Relaxed structures from a DFT study of F on O's site in amorphous InGaZnO4 (cooled at 270 K/ps)

They can include metastable forms and reference structures, such as a clean host or a free molecule. Learned potentials proposed many of the starting structures, and made any amorphous part.

A periodic cell (FGa24In24O95Zn24, charge +1), relaxed in r2SCAN:
168
Lattice="12.8965 0 0 0 12.8965 0 0 0 12.8965" pbc="T T T"
O 12.316 7.067 0.016
In 6.296 8.18 0.045
In 0.472 8.869 0.049
In 8.672 0.393 0.091
O 0.543 0.531 0.131
O 0.62 4.64 0.146
In 12.892 2.553 0.22
O 6.208 2.405 0.321
Zn 5.478 4.408 0.409
Ga 3.14 7.405 0.533
In 3.418 11.02 0.534
O 6.87 5.829 0.694
O 10.508 9.471 0.668
Zn 8.638 9.991 0.795
O 5.222 10.095 0.851
Ga 0.178 11.883 0.956
O 9.907 6.044 1.125
In 11.901 5.382 1.254
O 4.756 7.506 1.312
O 8.929 1.987 1.4
Zn 3.384 1.871 1.481
O 4.361 12.88 1.516
In 2.179 4.674 1.645
In 6.288 11.729 1.62
O 11.57 3.355 1.659
O 4.136 3.938 1.672
O 1.865 6.751 1.744
O 7.457 8.761 1.666
O 1.755 11.28 1.664
O 8.518 11.763 1.666
O 1.512 2.602 1.789
In 7.044 2.375 2.178
O 0.033 8.979 2.266
Ga 11.227 9.765 2.379
O 11.888 11.556 2.357
Ga 10.259 2.534 2.545
Zn 6.647 5.901 2.575
Zn 4.886 9.013 2.62
O 6.779 0.485 2.984
Zn 10.054 6.852 2.986
O 11.922 6.127 3.244
Zn 0.655 7.319 3.171
Zn 1.413 10.172 3.173
O 10.513 0.881 3.416
O 6.735 3.914 3.449
O 3.107 9.23 3.387
Zn 7.93 8.491 3.462
O 10.066 8.795 3.455
O 5.393 11.1 3.534
O 3.525 1.971 3.563
O 8.255 6.495 3.6
O 5.105 5.957 3.7
In 8.644 12.517 3.697
In 4.691 0.201 3.833
O 2.187 4.483 3.791
In 1.354 2.34 3.891
In 4.543 3.925 3.857
O 0.809 0.189 4.031
O 9.693 3.498 4.022
Ga 11.908 12.661 3.998
O 6.039 8.564 4.399
O 8.04 10.517 4.36
F 10.559 11.292 4.381
O 12.357 2.957 4.699
Zn 11.687 4.811 4.704
In 8.252 4.825 4.936
O 1.31 7.679 5.022
Ga 6.287 10.348 4.961
Ga 3.002 8.683 5.084
O 0.826 10.465 5.09
O 5.506 1.661 5.232
Ga 5.577 6.9 5.188
O 8.541 0.867 5.398
O 3.39 12.518 5.439
In 10.352 1.984 5.474
Ga 1.574 12.184 5.486
In 2.332 5.533 5.566
In 9.607 9.768 5.568
O 3.824 7.13 5.755
O 11.614 0.266 5.86
O 10.211 5.537 5.865
Zn 3.724 2.024 5.963
O 3.968 4.087 5.967
O 11.426 8.684 5.991
O 1.68 2.2 6.05
O 6.897 6.082 6.131
Ga 0.349 8.935 6.095
Ga 7.078 1.733 6.16
O 0.271 5.04 6.266
O 7.813 3.418 6.506
O 8.884 8.062 6.537
Ga 0.085 3.15 6.572
Ga 10.504 7.188 6.625
O 3.278 9.605 6.631
O 6.076 11.084 6.573
Zn 4.16 11.349 6.879
O 11.127 3.059 7.07
O 9.309 11.164 7.058
O 1.305 12.422 7.28
In 11.066 12.072 7.513
Zn 3.818 7.907 7.62
Zn 6.839 4.658 7.667
O 2.526 5.625 7.679
Ga 7.593 7.33 7.671
Zn 7.51 11.81 7.665
O 6.743 0.882 7.756
O 5.815 7.94 7.784
O 0.679 8.27 7.8
Zn 1.921 1.276 7.938
Ga 3.782 4.186 7.924
O 3.788 2.167 7.998
In 10.126 4.641 8.081
In 0.529 6.18 8.058
O 8.379 5.716 8.341
O 11.279 6.71 8.256
O 0.609 2.772 8.444
O 5.277 4.946 8.629
O 12.275 10.687 8.552
O 4.18 12.402 8.597
Ga 5.204 1.067 8.719
Ga 1.016 11.483 8.852
O 10.653 0.469 9.084
O 7.746 8.519 9.204
In 12.068 8.681 9.304
O 3.788 7.782 9.528
Ga 5.811 8.512 9.579
O 2.31 10.435 9.594
O 7.883 11.881 9.552
O 0.901 0.223 9.75
O 10.642 3.509 9.729
O 3.095 4.1 9.815
In 12.072 1.81 9.869
Ga 1.312 3.812 9.885
O 0.397 5.363 9.954
Ga 3.915 11.244 9.99
Ga 9.192 0.065 10.133
O 5.385 10.208 10.23
O 5.491 1.637 10.444
In 4.443 5.927 10.457
Zn 2.382 8.649 10.46
O 10.52 9.123 10.626
Ga 8.738 8.546 10.679
O 0.564 8.185 10.804
Zn 4.109 2.968 10.988
Zn 6.926 11.144 11.047
O 8.534 1.582 11.074
O 0.884 2.527 11.113
O 5.888 7.395 11.087
Ga 9.796 3.01 11.271
Zn 6.905 2.89 11.363
O 5.427 4.336 11.419
In 1.944 0.638 11.501
O 3.526 12.087 11.608
Zn 0.855 6.183 11.656
O 9.016 7.053 11.714
O 9.792 12.133 11.708
Zn 10.912 10.636 11.838
O 11.207 2.035 11.892
O 8.503 4.083 11.916
O 7.792 9.596 11.928
O 2.876 6.267 11.988
Zn 5.157 0.788 12.384
O 3.412 1.835 12.385
O 12.737 10.757 12.421
O 6.719 12.472 12.526
Zn 10.513 7.679 12.717
O 2.564 9.06 12.681
Ga 8.51 5.659 12.799

A periodic cell (FGa24In24O95Zn24, charge +1), relaxed in HSE06:
168
Lattice="12.8965 0 0 0 12.8965 0 0 0 12.8965" pbc="T T T"
O 12.328 7.062 0.017
In 6.284 8.193 0.044
In 0.467 8.868 0.034
In 8.656 0.381 0.101
O 0.541 0.531 0.134
In 12.892 2.547 0.222
O 0.614 4.626 0.165
O 6.205 2.424 0.329
Zn 5.47 4.417 0.409
Ga 3.128 7.4 0.519
In 3.416 11.021 0.533
O 6.882 5.813 0.695
O 10.496 9.468 0.674
Zn 8.623 9.982 0.815
O 5.215 10.114 0.867
Ga 0.183 11.883 0.967
O 9.914 6.04 1.113
In 11.891 5.365 1.244
O 4.746 7.518 1.282
O 8.92 1.965 1.407
Zn 3.376 1.874 1.486
O 4.356 12.891 1.532
O 11.548 3.341 1.638
In 6.268 11.752 1.628
O 4.111 3.948 1.665
In 2.158 4.662 1.665
O 1.878 6.729 1.739
O 7.444 8.737 1.665
O 1.767 11.294 1.665
O 8.489 11.76 1.675
O 1.5 2.597 1.812
In 7.045 2.377 2.176
O 0.038 8.977 2.253
Ga 11.235 9.764 2.376
O 11.897 11.552 2.366
Ga 10.254 2.518 2.544
Zn 6.676 5.891 2.577
Zn 4.89 9 2.618
O 6.782 0.501 2.98
Zn 10.066 6.846 2.987
O 11.931 6.108 3.221
Zn 0.657 7.311 3.153
Zn 1.428 10.161 3.159
O 10.503 0.865 3.417
O 6.713 3.903 3.441
O 10.068 8.792 3.442
O 3.12 9.226 3.398
Zn 7.942 8.483 3.46
O 5.417 11.125 3.544
O 3.535 1.989 3.586
O 8.271 6.478 3.604
O 5.119 5.971 3.688
In 8.63 12.524 3.697
In 4.689 0.206 3.842
In 4.525 3.959 3.833
O 2.194 4.489 3.803
In 1.359 2.333 3.907
O 9.672 3.471 4.017
Ga 11.899 12.661 4.015
O 0.795 0.19 4.061
O 6.054 8.571 4.397
O 8.062 10.53 4.372
F 10.596 11.269 4.403
O 12.361 2.955 4.695
Zn 11.696 4.815 4.71
In 8.252 4.818 4.938
O 1.31 7.674 5.016
Ga 6.304 10.353 4.955
Ga 2.995 8.676 5.089
O 0.84 10.446 5.09
Ga 5.579 6.906 5.178
O 5.508 1.598 5.259
O 8.545 0.867 5.396
O 3.386 12.485 5.415
In 10.346 1.986 5.471
Ga 1.579 12.16 5.487
In 2.34 5.524 5.577
In 9.611 9.776 5.585
O 10.202 5.548 5.835
O 3.828 7.127 5.756
O 11.589 0.275 5.875
Zn 3.742 2.062 5.95
O 3.991 4.101 5.956
O 11.416 8.674 5.979
O 1.683 2.232 6.053
O 6.901 6.097 6.121
Ga 0.335 8.92 6.079
Ga 7.08 1.721 6.165
O 0.268 5.044 6.261
O 7.777 3.42 6.482
O 8.891 8.076 6.548
Ga 0.074 3.16 6.567
Ga 10.496 7.182 6.616
O 3.288 9.607 6.623
O 6.093 11.067 6.574
Zn 4.181 11.357 6.869
O 11.111 3.092 7.043
O 9.326 11.165 7.069
O 1.315 12.427 7.276
In 11.064 12.084 7.528
Zn 3.857 7.95 7.613
Zn 6.83 4.677 7.651
O 2.498 5.581 7.671
Ga 7.605 7.337 7.676
Zn 7.518 11.807 7.678
O 6.753 0.886 7.77
O 5.835 7.947 7.802
O 0.644 8.255 7.787
Zn 1.917 1.29 7.915
Ga 3.78 4.181 7.928
O 3.796 2.169 7.989
In 10.136 4.654 8.091
In 0.52 6.174 8.053
O 11.273 6.686 8.237
O 8.387 5.713 8.317
O 0.587 2.765 8.443
O 12.286 10.7 8.543
O 5.268 4.947 8.63
O 4.201 12.399 8.604
Ga 5.209 1.071 8.719
Ga 1.025 11.496 8.848
O 10.666 0.462 9.108
O 7.753 8.503 9.224
In 12.075 8.703 9.3
O 3.79 7.776 9.519
Ga 5.824 8.513 9.594
O 2.313 10.44 9.585
O 7.9 11.885 9.567
O 10.63 3.493 9.712
O 0.911 0.225 9.756
O 3.087 4.09 9.81
In 12.076 1.81 9.879
Ga 1.308 3.804 9.874
O 0.401 5.357 9.942
Ga 3.914 11.247 9.993
Ga 9.202 0.067 10.154
O 5.382 10.208 10.235
O 5.491 1.649 10.441
In 4.44 5.933 10.447
Zn 2.38 8.646 10.448
O 10.523 9.14 10.603
Ga 8.752 8.548 10.689
O 0.554 8.2 10.793
Zn 4.106 2.974 10.992
O 8.54 1.578 11.091
O 0.885 2.527 11.112
O 5.874 7.403 11.099
Zn 6.93 11.142 11.051
Ga 9.796 3.005 11.259
Zn 6.903 2.906 11.367
O 5.409 4.352 11.42
In 1.935 0.637 11.507
O 3.499 12.073 11.611
Zn 0.848 6.174 11.65
O 9.034 7.052 11.711
O 9.793 12.142 11.732
Zn 10.904 10.633 11.849
O 11.222 2.057 11.877
O 8.513 4.09 11.9
O 7.793 9.589 11.933
O 2.862 6.295 11.956
Zn 5.161 0.808 12.384
O 3.405 1.824 12.38
O 12.725 10.751 12.446
O 6.711 12.477 12.537
Zn 10.517 7.669 12.743
O 2.547 9.062 12.697
Ga 8.51 5.661 12.786

A periodic cell (FGa24In24O95Zn24, charge -1), relaxed in r2SCAN:
168
Lattice="12.8965 0 0 0 12.8965 0 0 0 12.8965" pbc="T T T"
In 8.759 0.358 0.003
O 12.285 7.052 0.004
O 0.521 0.542 0.105
O 0.622 4.653 0.133
In 6.294 8.234 0.068
In 0.439 8.853 0.111
In 12.875 2.572 0.189
O 6.203 2.423 0.297
Zn 5.454 4.396 0.391
In 3.419 11.045 0.527
Ga 3.144 7.4 0.569
O 6.843 5.809 0.699
O 10.595 9.455 0.69
Zn 8.768 10.02 0.697
O 5.206 10.101 0.857
Ga 0.189 11.892 0.963
O 9.886 6 1.136
In 11.892 5.396 1.245
O 8.947 1.969 1.327
O 4.763 7.528 1.355
O 4.398 0.001 1.464
Zn 3.381 1.897 1.466
O 11.552 3.36 1.622
O 7.514 8.856 1.603
In 6.335 11.705 1.585
O 8.56 11.783 1.612
O 4.126 3.94 1.673
In 2.163 4.675 1.659
O 1.843 6.753 1.749
O 1.785 11.344 1.687
O 1.488 2.597 1.766
In 7.076 2.357 2.136
O 0.048 8.979 2.302
Ga 11.227 9.759 2.397
O 11.928 11.554 2.378
Ga 10.25 2.529 2.514
Zn 6.585 5.888 2.573
Zn 4.794 9.028 2.677
O 6.785 0.474 2.954
Zn 10.038 6.859 2.965
O 11.903 6.124 3.227
Zn 1.427 10.191 3.164
Zn 0.647 7.332 3.255
O 10.51 0.873 3.359
O 6.724 3.896 3.402
Zn 7.927 8.51 3.395
O 10.005 8.797 3.416
O 3.496 1.93 3.513
O 3.08 9.245 3.504
O 5.372 11.114 3.505
O 8.218 6.498 3.555
O 5.073 5.916 3.736
In 8.665 12.519 3.661
In 4.691 0.204 3.806
O 2.2 4.422 3.786
In 1.345 2.324 3.882
In 4.547 3.865 3.879
O 9.637 3.453 3.988
Ga 11.909 12.686 4.002
O 0.828 0.173 4.051
O 8.026 10.554 4.334
F 10.542 11.285 4.333
O 6.076 8.574 4.35
O 12.349 2.961 4.669
Zn 11.731 4.836 4.707
In 8.242 4.84 4.895
Ga 6.276 10.357 4.928
O 1.34 7.475 5.037
O 1.006 10.424 5.114
O 5.473 1.747 5.16
Ga 5.553 6.943 5.173
Ga 2.74 8.729 5.22
O 8.502 0.89 5.344
In 10.331 1.976 5.469
In 2.351 5.607 5.499
Ga 1.594 12.198 5.533
O 3.408 12.6 5.496
In 9.578 9.779 5.564
O 11.393 8.594 5.742
O 11.581 0.294 5.819
O 10.185 5.529 5.802
O 3.847 7.21 5.778
Zn 3.683 1.974 5.987
O 3.91 4.066 5.97
Ga 7.049 1.772 6.093
O 1.641 2.117 6.061
O 6.887 6.112 6.109
O 0.276 5.006 6.248
O 7.775 3.446 6.46
Ga 10.519 7.186 6.54
Ga 12.749 9.652 6.472
O 6.069 11.111 6.533
Ga 0.076 3.135 6.555
O 8.891 8.068 6.557
O 3.284 9.625 6.728
Zn 4.16 11.341 6.898
O 11.11 3.081 7.044
O 9.298 11.21 7.026
In 11.251 11.834 7.439
O 1.285 12.335 7.36
Zn 6.812 4.684 7.627
O 2.521 5.691 7.646
Zn 3.851 7.917 7.631
Zn 7.534 11.865 7.583
O 6.709 0.92 7.685
Ga 7.609 7.331 7.678
O 5.839 7.943 7.82
O 0.502 8.438 7.821
Ga 3.743 4.221 7.901
In 0.533 6.299 7.928
Zn 1.902 1.238 7.982
O 3.77 2.171 8.006
In 10.149 4.676 8.057
O 11.266 6.662 8.178
O 8.364 5.701 8.334
O 0.589 2.782 8.425
O 5.255 4.952 8.611
O 4.21 12.412 8.603
Ga 5.206 1.089 8.701
O 10.72 0.418 8.948
Ga 0.99 11.478 9.022
O 7.768 8.524 9.217
O 12.221 10.786 9.442
In 12.099 8.619 9.455
O 7.856 11.957 9.488
O 3.803 7.799 9.551
Ga 5.832 8.528 9.602
O 1.005 0.304 9.748
O 10.648 3.521 9.709
O 2.348 10.447 9.68
In 12.057 1.804 9.813
Ga 1.265 3.868 9.837
O 3.065 4.123 9.789
O 0.417 5.457 9.87
Ga 9.243 0.078 10.005
Ga 3.947 11.276 10.007
O 5.407 10.226 10.245
O 5.499 1.654 10.427
In 4.449 5.947 10.455
Zn 2.44 8.676 10.554
Ga 8.728 8.543 10.708
O 10.533 9.012 10.739
Zn 4.111 2.991 10.931
O 0.639 8.14 10.894
O 8.561 1.576 11
Zn 6.969 11.188 10.998
O 0.852 2.584 11.086
O 5.892 7.422 11.118
Ga 9.796 3.014 11.243
Zn 6.913 2.886 11.346
Zn 11.257 10.853 11.305
O 5.43 4.347 11.395
In 1.966 0.707 11.524
Zn 0.875 6.181 11.64
O 3.563 12.144 11.618
O 9.854 12.107 11.568
O 8.959 7.056 11.76
O 11.194 2.011 11.859
O 8.501 4.081 11.9
O 7.794 9.644 11.899
O 2.912 6.266 12.012
Zn 5.166 0.794 12.394
O 3.427 1.899 12.375
O 12.818 10.761 12.435
O 6.761 12.492 12.5
Zn 10.509 7.737 12.671
O 2.564 9.064 12.735
Ga 8.494 5.645 12.826

A periodic cell (FGa24In24O95Zn24, charge -1), relaxed in HSE06:
168
Lattice="12.8965 0 0 0 12.8965 0 0 0 12.8965" pbc="T T T"
In 8.734 0.347 0.009
O 12.304 7.051 0.01
O 0.524 0.538 0.112
O 0.618 4.641 0.15
In 6.283 8.26 0.064
In 0.456 8.848 0.115
In 12.876 2.566 0.189
O 6.201 2.434 0.305
Zn 5.45 4.398 0.39
In 3.424 11.049 0.535
Ga 3.146 7.392 0.554
O 6.856 5.779 0.7
O 10.58 9.449 0.703
Zn 8.752 10.01 0.723
O 5.209 10.12 0.881
Ga 0.202 11.89 0.982
O 9.895 6.004 1.12
In 11.882 5.382 1.229
O 8.935 1.95 1.323
O 4.764 7.54 1.328
O 4.394 0.012 1.475
Zn 3.375 1.904 1.473
O 11.53 3.349 1.595
O 7.515 8.809 1.597
In 6.313 11.74 1.597
O 8.526 11.779 1.619
O 4.1 3.952 1.663
In 2.143 4.664 1.676
O 1.863 6.735 1.736
O 1.8 11.346 1.694
O 1.476 2.593 1.785
In 7.079 2.364 2.136
O 0.059 8.975 2.295
Ga 11.239 9.749 2.396
O 11.943 11.543 2.394
Ga 10.245 2.51 2.501
Zn 6.603 5.887 2.571
Zn 4.799 9.013 2.679
O 6.791 0.493 2.952
Zn 10.045 6.848 2.967
O 11.916 6.106 3.198
Zn 0.655 7.316 3.236
Zn 1.435 10.182 3.169
O 10.501 0.856 3.346
O 6.69 3.885 3.396
Zn 7.939 8.505 3.396
O 10.016 8.788 3.413
O 3.506 1.949 3.532
O 3.093 9.249 3.517
O 5.391 11.147 3.52
O 8.224 6.483 3.553
O 5.077 5.935 3.722
In 8.654 12.519 3.662
In 4.691 0.216 3.823
O 2.202 4.427 3.794
In 1.346 2.32 3.895
In 4.522 3.904 3.855
O 9.6 3.416 3.967
Ga 11.899 12.686 4.011
O 0.813 0.178 4.075
O 6.077 8.582 4.348
O 8.04 10.552 4.344
F 10.546 11.279 4.34
O 12.347 2.958 4.655
Zn 11.739 4.84 4.703
In 8.237 4.833 4.888
Ga 6.287 10.363 4.924
O 1.362 7.456 5.014
O 0.989 10.418 5.122
O 5.474 1.691 5.188
Ga 5.551 6.946 5.165
Ga 2.747 8.711 5.219
O 8.503 0.885 5.341
In 10.319 1.979 5.451
In 2.345 5.601 5.512
Ga 1.59 12.18 5.536
O 3.396 12.582 5.481
In 9.58 9.786 5.583
O 10.167 5.544 5.732
O 11.555 0.307 5.818
O 3.853 7.202 5.797
O 11.377 8.601 5.757
Zn 3.691 2.006 5.976
O 3.926 4.078 5.958
Ga 7.052 1.759 6.099
O 1.637 2.147 6.063
O 6.886 6.124 6.095
O 0.263 5.008 6.236
O 7.743 3.448 6.434
Ga 0.058 3.144 6.544
Ga 10.508 7.172 6.52
Ga 12.725 9.666 6.484
O 6.079 11.095 6.535
O 8.894 8.073 6.561
O 3.282 9.631 6.711
Zn 4.172 11.352 6.887
O 11.085 3.107 7.005
O 9.305 11.214 7.031
In 11.247 11.847 7.431
O 1.289 12.344 7.359
Zn 6.795 4.702 7.604
O 2.472 5.638 7.638
Zn 3.892 7.972 7.629
Zn 7.536 11.861 7.599
O 6.719 0.925 7.701
Ga 7.622 7.335 7.682
O 5.864 7.956 7.838
O 0.454 8.41 7.822
Ga 3.732 4.219 7.9
In 0.499 6.277 7.932
Zn 1.893 1.256 7.969
O 3.774 2.172 7.996
In 10.142 4.672 8.056
O 11.249 6.587 8.129
O 8.363 5.692 8.308
O 0.559 2.784 8.423
O 5.238 4.957 8.606
O 4.234 12.407 8.613
Ga 5.208 1.095 8.7
O 10.74 0.41 8.966
Ga 1.011 11.501 9.025
O 7.784 8.507 9.236
O 3.815 7.795 9.544
In 12.145 8.683 9.484
O 12.257 10.813 9.48
O 7.882 11.954 9.502
Ga 5.854 8.53 9.617
O 1.043 0.321 9.747
O 10.623 3.496 9.685
O 2.361 10.449 9.668
In 12.057 1.812 9.818
Ga 1.261 3.861 9.83
O 3.055 4.111 9.783
O 0.413 5.448 9.872
Ga 9.259 0.08 10.022
Ga 3.952 11.28 10.014
O 5.409 10.226 10.255
O 5.496 1.665 10.423
In 4.454 5.952 10.444
Zn 2.461 8.676 10.559
Ga 8.75 8.543 10.718
O 10.549 9.021 10.727
Zn 4.108 2.997 10.934
O 0.656 8.151 10.905
O 8.566 1.569 11.014
Zn 6.978 11.185 11.001
O 0.852 2.585 11.086
O 5.884 7.431 11.131
Ga 9.793 3.006 11.232
Zn 11.257 10.859 11.335
Zn 6.912 2.9 11.351
O 5.416 4.36 11.392
In 1.962 0.708 11.534
Zn 0.876 6.178 11.638
O 3.541 12.13 11.627
O 9.861 12.125 11.593
O 8.986 7.05 11.75
O 11.211 2.034 11.84
O 8.512 4.085 11.887
O 7.802 9.637 11.903
O 2.911 6.292 11.98
Zn 5.166 0.811 12.393
O 3.42 1.891 12.372
O 12.808 10.747 12.475
O 6.75 12.494 12.507
Zn 10.52 7.729 12.689
Ga 8.496 5.648 12.813
O 2.567 9.068 12.751
